Relaxed crystal structures

La2In (Cmmm), relaxed in r2SCAN:
{"group": "Cmmm", "cell": {"a": 16.59, "b": 5.075, "c": 4.616}, "sites": [["In", "4g", 0.3519, 0, 0], ["La", "4h", 0.1893, 0, 0.5], ["La", "2c", 0.5, 0, 0.5], ["La", "2a", 0, 0, 0]]}

LaAcIn (P63/mmc), relaxed in r2SCAN:
{"group": "P6_3/mmc", "cell": {"a": 5.722, "c": 7.43}, "sites": [["Ac", "2a", 0, 0, 0], ["La", "2d", "1/3", "2/3", 0.75], ["In", "2c", "1/3", "2/3", 0.25]]}

BaInGe (P3m1), relaxed in r2SCAN:
{"group": "P3m1", "cell": {"a": 4.583, "c": 5.237}, "sites": [["Ba", "1a", 0, 0, 0], ["In", "1b", "1/3", "2/3", 0.5413], ["Ge", "1c", "2/3", "1/3", 0.4218]]}

LiZr2In3 (P4/mmm), relaxed in PBE:
{"group": "P4/mmm", "cell": {"a": 3.259, "c": 11.82}, "sites": [["Li", "1a", 0, 0, 0], ["In", "2h", 0.5, 0.5, 0.1423], ["Zr", "2g", 0, 0, 0.321], ["In", "1d", 0.5, 0.5, 0.5]]}

LiTi2In2 (I4/mmm), relaxed in PBE:
{"group": "I4/mmm", "cell": {"a": 3.143, "c": 19.115}, "sites": [["Li", "2a", 0, 0, 0], ["In", "4e", 0, 0, 0.4029], ["Ti", "4e", 0, 0, 0.2032]]}

LiTi2In3 (P4/mmm), relaxed in r2SCAN:
{"group": "P4/mmm", "cell": {"a": 3.095, "c": 11.702}, "sites": [["Li", "1a", 0, 0, 0], ["In", "2h", 0.5, 0.5, 0.157], ["Ti", "2g", 0, 0, 0.3271], ["In", "1d", 0.5, 0.5, 0.5]]}

HgInPb (P3m1), relaxed in r2SCAN:
{"group": "P3m1", "cell": {"a": 3.735, "c": 6.943}, "sites": [["Pb", "1a", 0, 0, 0], ["In", "1b", "1/3", "2/3", 0.3558], ["Hg", "1c", "2/3", "1/3", 0.6608]]}
